Relaxed structures from a DFT study of these cases:
- the etch step (*O)2(*SiF)SiF + F2(g) → (*O)2SiF2 + *SiF2 (F2 breaking the Si-Si dimer bond; O inserted in two of its back bonds) on Si(100)-(2×1), with one F on each dimer atom
- the etch step F2(g) → F (on a further Si and a further Si) + F (on the site's neighbour Si), with the surface's Si-Si parted (the first reaction of F2 near the Si-Si dimer bond of (*O)2(*SiF)SiF; O inserted in two of its back bonds) on Si(100)-(2×1), with one F on each dimer atom

They can include metastable forms, forms that only their symmetry keeps from distorting, and reference structures, such as a clean host or a free molecule. Many lattices were held, and may come from another functional. Learned potentials proposed many of the starting structures, and made any amorphous part.

A slab (8 F, 16 H, 2 O and 56 Si atoms), relaxed in r2SCAN+rVV10 with the first 32 atoms held:
82
Lattice="10.8715 0 0 0 10.8715 0 0 0 27.5" pbc="T T F"
H 0.806 0.806 6.004
H 6.24 0.804 6
H 1.912 1.912 6.004
H 7.35 1.914 6
H 3.523 3.523 6.004
H 8.957 3.522 6
H 4.63 4.63 6.004
H 10.068 4.632 6
H 0.804 6.24 6
H 6.241 6.241 6.004
H 1.914 7.35 6
H 7.348 7.348 6.004
H 3.522 8.957 6
H 8.959 8.959 6.004
H 4.632 10.068 6
H 10.066 10.066 6.004
Si 0 0 6.927
Si 5.436 0 6.927
Si 2.718 2.718 6.927
Si 8.154 2.718 6.927
Si 0 5.436 6.927
Si 5.436 5.436 6.927
Si 2.718 8.154 6.927
Si 8.154 8.154 6.927
Si 4.077 1.359 8.286
Si 9.513 1.359 8.286
Si 1.359 4.077 8.286
Si 6.795 4.077 8.286
Si 4.077 6.795 8.286
Si 9.513 6.795 8.286
Si 1.359 9.513 8.286
Si 6.795 9.513 8.286
Si 8.131 0.022 9.64
Si 5.447 2.707 9.635
Si 10.855 2.735 9.644
Si 8.167 5.42 9.644
Si 2.701 5.453 9.638
Si 0.035 8.119 9.636
Si 5.419 8.171 9.643
Si 2.734 10.859 9.644
Si 1.365 1.37 10.945
Si 4.072 4.08 10.931
Si 6.784 6.789 10.945
Si 9.523 9.501 10.897
Si 6.78 1.374 11.052
Si 9.509 4.074 11.06
Si 1.374 6.781 11.074
Si 4.081 9.517 11.06
Si 8.173 8.154 12.235
Si 10.87 10.852 12.233
Si 2.724 2.745 12.28
Si 5.408 5.429 12.278
Si 5.422 0.026 12.448
Si 8.127 2.733 12.446
Si 0.004 5.42 12.457
Si 2.735 8.15 12.456
Si 9.486 1.231 13.655
Si 4.006 1.424 13.743
Si 1.242 3.857 13.732
Si 6.729 4.148 13.74
Si 9.473 6.847 13.705
Si 4.296 6.911 13.731
Si 6.921 9.537 13.66
Si 1.305 9.551 13.703
Si 2.184 0.476 14.918
Si 0.36 2.053 14.877
Si 7.677 5.967 14.918
Si 6.099 7.79 14.88
Si 10.378 8.648 14.912
Si 8.672 10.355 14.912
Si 5.068 3.087 15.033
O 1.953 4.425 15.109
O 3.723 6.199 15.106
Si 3.437 4.715 15.676
F 2.57 0.104 16.428
F 5.711 2.446 16.356
F 10.867 2.509 16.37
F 8.047 5.572 16.426
F 5.643 8.152 16.373
F 10.771 8.257 16.415
F 8.274 10.757 16.411
F 3.391 4.762 17.248

A slab (10 F, 16 H, 2 O and 56 Si atoms), relaxed in r2SCAN+rVV10 with the first 32 atoms held:
84
Lattice="10.8715 0 0 0 10.8715 0 0 0 27.5" pbc="T T F"
H 0.806 0.806 6.004
H 6.24 0.804 6
H 1.912 1.912 6.004
H 7.35 1.914 6
H 3.523 3.523 6.004
H 8.957 3.522 6
H 4.63 4.63 6.004
H 10.068 4.632 6
H 0.804 6.24 6
H 6.241 6.241 6.004
H 1.914 7.35 6
H 7.348 7.348 6.004
H 3.522 8.957 6
H 8.959 8.959 6.004
H 4.632 10.068 6
H 10.066 10.066 6.004
Si 0 0 6.927
Si 5.436 0 6.927
Si 2.718 2.718 6.927
Si 8.154 2.718 6.927
Si 0 5.436 6.927
Si 5.436 5.436 6.927
Si 2.718 8.154 6.927
Si 8.154 8.154 6.927
Si 4.077 1.359 8.286
Si 9.513 1.359 8.286
Si 1.359 4.077 8.286
Si 6.795 4.077 8.286
Si 4.077 6.795 8.286
Si 9.513 6.795 8.286
Si 1.359 9.513 8.286
Si 6.795 9.513 8.286
Si 8.129 0.024 9.639
Si 5.446 2.708 9.636
Si 10.854 2.736 9.644
Si 8.166 5.42 9.645
Si 2.701 5.452 9.638
Si 0.035 8.119 9.636
Si 5.419 8.171 9.644
Si 2.734 10.859 9.645
Si 1.365 1.372 10.945
Si 4.072 4.081 10.932
Si 6.784 6.789 10.946
Si 9.522 9.502 10.894
Si 6.78 1.376 11.053
Si 9.507 4.073 11.061
Si 1.372 6.778 11.074
Si 4.08 9.516 11.061
Si 8.174 8.155 12.233
Si 10.867 10.854 12.229
Si 2.723 2.746 12.281
Si 5.41 5.428 12.281
Si 5.422 0.027 12.446
Si 8.126 2.735 12.452
Si 0.002 5.417 12.457
Si 2.734 8.147 12.454
Si 9.491 1.236 13.659
Si 4.007 1.425 13.742
Si 1.244 3.859 13.736
Si 9.473 6.847 13.704
Si 4.3 6.913 13.731
Si 1.301 9.55 13.693
Si 6.925 9.542 13.654
Si 6.725 4.148 13.75
Si 2.184 0.469 14.906
Si 0.367 2.053 14.883
Si 7.675 5.973 14.92
Si 6.101 7.799 14.876
Si 10.378 8.649 14.909
Si 8.674 10.356 14.91
Si 5.063 3.084 15.044
O 1.955 4.443 15.104
O 3.742 6.2 15.111
Si 3.437 4.722 15.684
F 2.572 0.066 16.411
F 5.712 2.435 16.36
F 0.007 2.502 16.379
F 8.048 5.587 16.43
F 5.642 8.17 16.366
F 10.775 8.26 16.412
F 8.271 10.753 16.408
F 3.377 4.794 17.254
F 3.101 1.844 18.11
F 3.459 2.705 19.159

A slab (10 F, 16 H, 2 O and 56 Si atoms), relaxed in r2SCAN+rVV10 with the first 32 atoms held:
84
Lattice="10.8715 0 0 0 10.8715 0 0 0 27.5" pbc="T T F"
H 0.806 0.806 6.004
H 6.24 0.804 6
H 1.912 1.912 6.004
H 7.35 1.914 6
H 3.523 3.523 6.004
H 8.957 3.522 6
H 4.63 4.63 6.004
H 10.068 4.632 6
H 0.804 6.24 6
H 6.241 6.241 6.004
H 1.914 7.35 6
H 7.348 7.348 6.004
H 3.522 8.957 6
H 8.959 8.959 6.004
H 4.632 10.068 6
H 10.066 10.066 6.004
Si 0 0 6.927
Si 5.436 0 6.927
Si 2.718 2.718 6.927
Si 8.154 2.718 6.927
Si 0 5.436 6.927
Si 5.436 5.436 6.927
Si 2.718 8.154 6.927
Si 8.154 8.154 6.927
Si 4.077 1.359 8.286
Si 9.513 1.359 8.286
Si 1.359 4.077 8.286
Si 6.795 4.077 8.286
Si 4.077 6.795 8.286
Si 9.513 6.795 8.286
Si 1.359 9.513 8.286
Si 6.795 9.513 8.286
Si 8.128 0.023 9.639
Si 5.444 2.706 9.637
Si 10.856 2.736 9.646
Si 8.175 5.417 9.645
Si 2.7 5.451 9.639
Si 0.033 8.116 9.637
Si 5.42 8.173 9.64
Si 2.73 10.867 9.642
Si 4.068 4.076 10.935
Si 6.791 6.79 10.934
Si 9.519 9.499 10.893
Si 1.367 1.378 10.952
Si 4.081 9.53 11.047
Si 6.778 1.374 11.055
Si 9.519 4.075 11.071
Si 1.37 6.775 11.076
Si 8.171 8.152 12.233
Si 10.864 10.852 12.224
Si 2.722 2.75 12.303
Si 5.417 5.431 12.259
Si 8.127 2.733 12.447
Si 2.735 8.165 12.427
Si 5.416 0.028 12.452
Si 0.016 5.415 12.484
Si 9.472 1.216 13.649
Si 6.724 4.149 13.736
Si 9.468 6.845 13.707
Si 4.281 6.91 13.687
Si 1.298 9.547 13.685
Si 6.901 9.518 13.658
Si 4.003 1.422 13.761
Si 1.237 3.837 13.781
Si 2.178 0.452 14.92
Si 0.341 2.018 14.889
Si 7.669 5.965 14.918
Si 6.07 7.769 14.877
Si 10.373 8.647 14.905
Si 8.654 10.338 14.903
Si 5.07 3.093 15.041
O 3.599 6.166 14.983
O 1.932 4.318 15.207
Si 3.428 4.718 15.675
F 2.577 0.006 16.406
F 5.737 2.463 16.358
F 10.809 2.463 16.378
F 8.039 5.576 16.429
F 5.602 8.125 16.369
F 10.769 8.266 16.41
F 8.253 10.74 16.401
F 3.476 4.901 17.236
F 2.11 2.449 17.726
F 3.378 2.195 18.274

A slab (10 F, 16 H, 2 O and 56 Si atoms), relaxed in r2SCAN+rVV10 with the first 32 atoms held:
84
Lattice="10.8715 0 0 0 10.8715 0 0 0 27.5" pbc="T T F"
H 0.806 0.806 6.004
H 6.24 0.804 6
H 1.912 1.912 6.004
H 7.35 1.914 6
H 3.523 3.523 6.004
H 8.957 3.522 6
H 4.63 4.63 6.004
H 10.068 4.632 6
H 0.804 6.24 6
H 6.241 6.241 6.004
H 1.914 7.35 6
H 7.348 7.348 6.004
H 3.522 8.957 6
H 8.959 8.959 6.004
H 4.632 10.068 6
H 10.066 10.066 6.004
Si 0 0 6.927
Si 5.436 0 6.927
Si 2.718 2.718 6.927
Si 8.154 2.718 6.927
Si 0 5.436 6.927
Si 5.436 5.436 6.927
Si 2.718 8.154 6.927
Si 8.154 8.154 6.927
Si 4.077 1.359 8.286
Si 9.513 1.359 8.286
Si 1.359 4.077 8.286
Si 6.795 4.077 8.286
Si 4.077 6.795 8.286
Si 9.513 6.795 8.286
Si 1.359 9.513 8.286
Si 6.795 9.513 8.286
Si 8.131 0.023 9.635
Si 5.433 2.709 9.64
Si 10.853 2.74 9.649
Si 2.705 5.44 9.64
Si 0.028 8.124 9.629
Si 5.426 8.166 9.642
Si 2.733 10.866 9.639
Si 8.174 5.417 9.653
Si 1.375 1.383 10.949
Si 6.78 6.778 10.95
Si 9.515 9.498 10.899
Si 6.789 1.382 11.037
Si 4.067 4.078 10.962
Si 1.372 6.784 11.046
Si 4.088 9.532 11.039
Si 9.514 4.065 11.083
Si 8.171 8.144 12.24
Si 10.867 10.868 12.218
Si 2.731 2.716 12.333
Si 5.436 5.402 12.294
Si 5.447 0.02 12.429
Si 2.739 8.152 12.401
Si 8.057 2.781 12.459
Si 0.015 5.45 12.458
Si 9.367 1.162 13.596
Si 1.238 9.481 13.65
Si 9.429 6.809 13.718
Si 4.256 6.882 13.684
Si 6.881 9.482 13.673
Si 4.107 1.443 13.764
Si 1.273 3.912 13.758
Si 6.574 4.045 13.833
Si 10.828 2.365 14.821
Si 2.51 0.127 14.86
Si 7.622 5.872 14.892
O 3.51 6.15 14.945
Si 6.053 7.716 14.881
Si 10.339 8.596 14.921
Si 8.629 10.296 14.933
O 1.935 4.245 15.232
F 1.241 1.261 15.447
Si 4.905 2.913 15.467
Si 3.404 4.746 15.752
F 10.335 2.876 16.23
F 6.238 2.569 16.306
F 2.948 10.397 16.252
F 8.04 5.554 16.409
F 5.599 8.088 16.374
F 10.785 8.251 16.419
F 8.281 10.737 16.43
F 3.885 2.163 16.56
F 3.29 5.075 17.289

A slab (10 F, 16 H, 2 O and 56 Si atoms), relaxed in r2SCAN+rVV10 with the first 32 atoms held:
84
Lattice="10.8715 0 0 0 10.8715 0 0 0 27.5" pbc="T T F"
H 0.806 0.806 6.004
H 6.24 0.804 6
H 1.912 1.912 6.004
H 7.35 1.914 6
H 3.523 3.523 6.004
H 8.957 3.522 6
H 4.63 4.63 6.004
H 10.068 4.632 6
H 0.804 6.24 6
H 6.241 6.241 6.004
H 1.914 7.35 6
H 7.348 7.348 6.004
H 3.522 8.957 6
H 8.959 8.959 6.004
H 4.632 10.068 6
H 10.066 10.066 6.004
Si 0 0 6.927
Si 5.436 0 6.927
Si 2.718 2.718 6.927
Si 8.154 2.718 6.927
Si 0 5.436 6.927
Si 5.436 5.436 6.927
Si 2.718 8.154 6.927
Si 8.154 8.154 6.927
Si 4.077 1.359 8.286
Si 9.513 1.359 8.286
Si 1.359 4.077 8.286
Si 6.795 4.077 8.286
Si 4.077 6.795 8.286
Si 9.513 6.795 8.286
Si 1.359 9.513 8.286
Si 6.795 9.513 8.286
Si 8.13 0.023 9.64
Si 5.447 2.707 9.635
Si 10.855 2.735 9.644
Si 8.167 5.42 9.644
Si 2.701 5.453 9.638
Si 0.034 8.119 9.637
Si 5.419 8.171 9.643
Si 2.735 10.857 9.644
Si 1.366 1.369 10.944
Si 4.072 4.081 10.932
Si 6.785 6.789 10.945
Si 9.522 9.501 10.897
Si 6.779 1.374 11.053
Si 9.51 4.074 11.06
Si 1.374 6.781 11.074
Si 4.08 9.515 11.061
Si 8.173 8.155 12.235
Si 10.87 10.852 12.232
Si 2.723 2.744 12.279
Si 5.41 5.43 12.279
Si 5.421 0.025 12.448
Si 8.128 2.734 12.446
Si 0.004 5.421 12.458
Si 2.733 8.149 12.458
Si 9.487 1.232 13.655
Si 4.004 1.422 13.743
Si 1.242 3.857 13.732
Si 6.73 4.149 13.742
Si 9.472 6.849 13.705
Si 4.298 6.911 13.734
Si 6.921 9.538 13.659
Si 1.303 9.552 13.702
Si 2.181 0.475 14.919
Si 0.359 2.055 14.878
Si 7.677 5.969 14.92
Si 6.099 7.793 14.881
Si 10.375 8.65 14.912
Si 8.67 10.357 14.911
Si 5.072 3.082 15.032
O 1.956 4.423 15.109
O 3.73 6.195 15.109
Si 3.441 4.71 15.675
F 2.569 0.1 16.428
F 5.715 2.437 16.353
F 10.866 2.511 16.371
F 8.048 5.577 16.429
F 5.641 8.156 16.374
F 10.765 8.261 16.416
F 8.273 10.758 16.41
F 3.393 4.757 17.248
F 3.357 4.721 19.864
F 3.323 4.676 21.265

A slab (10 F, 16 H, 2 O and 56 Si atoms), relaxed in r2SCAN+rVV10 with the first 32 atoms held:
84
Lattice="10.8715 0 0 0 10.8715 0 0 0 27.5" pbc="T T F"
H 0.806 0.806 6.004
H 6.24 0.804 6
H 1.912 1.912 6.004
H 7.35 1.914 6
H 3.523 3.523 6.004
H 8.957 3.522 6
H 4.63 4.63 6.004
H 10.068 4.632 6
H 0.804 6.24 6
H 6.241 6.241 6.004
H 1.914 7.35 6
H 7.348 7.348 6.004
H 3.522 8.957 6
H 8.959 8.959 6.004
H 4.632 10.068 6
H 10.066 10.066 6.004
Si 0 0 6.927
Si 5.436 0 6.927
Si 2.718 2.718 6.927
Si 8.154 2.718 6.927
Si 0 5.436 6.927
Si 5.436 5.436 6.927
Si 2.718 8.154 6.927
Si 8.154 8.154 6.927
Si 4.077 1.359 8.286
Si 9.513 1.359 8.286
Si 1.359 4.077 8.286
Si 6.795 4.077 8.286
Si 4.077 6.795 8.286
Si 9.513 6.795 8.286
Si 1.359 9.513 8.286
Si 6.795 9.513 8.286
Si 8.129 0.023 9.64
Si 5.445 2.707 9.636
Si 10.855 2.736 9.644
Si 8.169 5.42 9.645
Si 2.7 5.453 9.638
Si 0.034 8.118 9.636
Si 5.419 8.171 9.643
Si 2.734 10.861 9.644
Si 1.367 1.373 10.946
Si 4.07 4.08 10.933
Si 6.786 6.79 10.944
Si 9.522 9.5 10.895
Si 6.779 1.375 11.053
Si 9.511 4.076 11.063
Si 1.372 6.779 11.075
Si 4.081 9.519 11.057
Si 8.174 8.155 12.236
Si -0.001 10.852 12.226
Si 2.722 2.748 12.286
Si 5.411 5.43 12.276
Si 5.42 0.027 12.448
Si 8.127 2.734 12.446
Si 0.007 5.419 12.465
Si 2.734 8.154 12.45
Si 9.488 1.229 13.647
Si 4.003 1.424 13.746
Si 1.24 3.852 13.747
Si 6.729 4.149 13.743
Si 9.473 6.848 13.708
Si 4.295 6.912 13.722
Si 6.918 9.537 13.66
Si 1.304 9.554 13.696
Si 2.184 0.47 14.922
Si 0.351 2.048 14.886
Si 7.675 5.97 14.92
Si 6.094 7.789 14.879
Si 10.379 8.651 14.91
Si 8.672 10.355 14.906
Si 5.069 3.085 15.035
O 1.949 4.406 15.134
O 3.705 6.194 15.085
Si 3.439 4.715 15.674
F 2.598 0.057 16.412
F 5.714 2.449 16.36
F 10.814 2.511 16.364
F 8.043 5.581 16.431
F 5.634 8.15 16.372
F 10.772 8.268 16.416
F 8.281 10.761 16.405
F 3.419 4.789 17.248
F 2.327 2.605 18.081
F 1.569 1.552 18.614

A slab (10 F, 16 H, 2 O and 56 Si atoms), relaxed in r2SCAN+rVV10 with the first 32 atoms held:
84
Lattice="10.8715 0 0 0 10.8715 0 0 0 27.5" pbc="T T F"
H 0.806 0.806 6.004
H 6.24 0.804 6
H 1.912 1.912 6.004
H 7.35 1.914 6
H 3.523 3.523 6.004
H 8.957 3.522 6
H 4.63 4.63 6.004
H 10.068 4.632 6
H 0.804 6.24 6
H 6.241 6.241 6.004
H 1.914 7.35 6
H 7.348 7.348 6.004
H 3.522 8.957 6
H 8.959 8.959 6.004
H 4.632 10.068 6
H 10.066 10.066 6.004
Si 0 0 6.927
Si 5.436 0 6.927
Si 2.718 2.718 6.927
Si 8.154 2.718 6.927
Si 0 5.436 6.927
Si 5.436 5.436 6.927
Si 2.718 8.154 6.927
Si 8.154 8.154 6.927
Si 4.077 1.359 8.286
Si 9.513 1.359 8.286
Si 1.359 4.077 8.286
Si 6.795 4.077 8.286
Si 4.077 6.795 8.286
Si 9.513 6.795 8.286
Si 1.359 9.513 8.286
Si 6.795 9.513 8.286
Si 8.132 0.023 9.641
Si 5.446 2.708 9.634
Si 10.855 2.734 9.644
Si 8.167 5.42 9.643
Si 2.7 5.454 9.638
Si 0.034 8.119 9.637
Si 5.417 8.171 9.643
Si 2.734 10.858 9.645
Si 1.365 1.368 10.948
Si 4.072 4.082 10.93
Si 6.785 6.79 10.943
Si 9.525 9.502 10.899
Si 6.779 1.375 11.051
Si 9.509 4.075 11.058
Si 1.373 6.782 11.075
Si 4.076 9.514 11.061
Si 8.172 8.156 12.232
Si 0.004 10.847 12.241
Si 2.723 2.748 12.278
Si 5.411 5.43 12.276
Si 5.418 0.025 12.442
Si 8.127 2.734 12.444
Si 0.002 5.422 12.456
Si 2.731 8.15 12.464
Si 9.487 1.236 13.652
Si 4.003 1.422 13.736
Si 1.242 3.861 13.73
Si 6.728 4.148 13.742
Si 9.47 6.848 13.702
Si 4.303 6.912 13.729
Si 1.305 9.547 13.723
Si 6.919 9.542 13.653
Si 2.183 0.484 14.922
Si 0.359 2.059 14.875
Si 7.675 5.97 14.918
Si 6.103 7.797 14.879
Si 10.363 8.649 14.917
Si 8.666 10.361 14.906
Si 5.07 3.076 15.029
O 1.955 4.434 15.105
O 3.746 6.185 15.104
Si 3.441 4.704 15.676
F 5.716 2.429 16.348
F 2.582 0.147 16.437
F 10.863 2.516 16.367
F 8.045 5.579 16.427
F 5.658 8.162 16.374
F 10.706 8.26 16.432
F 8.268 10.759 16.405
F 2.731 7.779 16.776
F 3.395 4.753 17.247
F 2.3 8.532 17.887

A slab (10 F, 16 H, 2 O and 56 Si atoms), relaxed in r2SCAN+rVV10 with the first 32 atoms held:
84
Lattice="10.8715 0 0 0 10.8715 0 0 0 25" pbc="T T F"
H 0.806 0.806 6.004
H 6.24 0.804 6
H 1.912 1.912 6.004
H 7.35 1.914 6
H 3.523 3.523 6.004
H 8.957 3.522 6
H 4.63 4.63 6.004
H 10.068 4.632 6
H 0.804 6.24 6
H 6.241 6.241 6.004
H 1.914 7.35 6
H 7.348 7.348 6.004
H 3.522 8.957 6
H 8.959 8.959 6.004
H 4.632 10.068 6
H 10.066 10.066 6.004
Si 0 0 6.927
Si 5.436 0 6.927
Si 2.718 2.718 6.927
Si 8.154 2.718 6.927
Si 0 5.436 6.927
Si 5.436 5.436 6.927
Si 2.718 8.154 6.927
Si 8.154 8.154 6.927
Si 4.077 1.359 8.286
Si 9.513 1.359 8.286
Si 1.359 4.077 8.286
Si 6.795 4.077 8.286
Si 4.077 6.795 8.286
Si 9.513 6.795 8.286
Si 1.359 9.513 8.286
Si 6.795 9.513 8.286
Si 8.135 0.02 9.643
Si -0.001 2.724 9.644
Si 5.445 2.698 9.64
Si 8.169 5.42 9.615
Si 2.701 5.452 9.64
Si 0.029 8.124 9.642
Si 5.415 8.17 9.634
Si 2.725 0.007 9.671
Si 4.071 4.077 10.936
Si 6.818 6.806 10.909
Si 9.533 9.518 10.917
Si 1.388 1.422 11.017
Si 9.486 4.055 11.007
Si 6.779 1.36 11.06
Si 1.361 6.771 11.073
Si 4.061 9.487 11.058
Si 5.484 5.409 12.206
Si 8.155 8.176 12.243
Si 0.025 10.854 12.263
Si 8.157 2.719 12.432
Si 2.725 2.851 12.4
Si 10.804 5.41 12.397
Si 5.399 10.868 12.427
Si 2.73 8.111 12.48
Si 9.518 1.244 13.684
Si 3.992 1.386 13.73
Si 6.775 4.152 13.714
Si 4.327 6.793 13.661
Si 9.453 6.848 13.686
Si 1.305 9.523 13.743
Si 6.874 9.523 13.692
Si 1.14 3.981 13.82
O 3.803 5.739 14.837
Si 2.194 0.452 14.949
Si 0.4 2.07 14.937
Si 7.682 5.965 14.929
Si 6.047 7.739 14.894
Si 10.335 8.644 14.911
Si 8.656 10.356 14.913
Si 5.475 2.675 14.998
O 1.422 4.908 15.168
F 6.53 1.667 15.658
Si 2.57 5.778 15.862
F 2.108 7.279 16.013
F 4.715 3.375 16.207
F 0.021 2.457 16.446
F 8.076 5.557 16.427
F 5.518 8.055 16.377
F 2.603 0.091 16.455
F 10.567 8.285 16.455
F 8.349 10.667 16.452
F 2.928 5.249 17.283
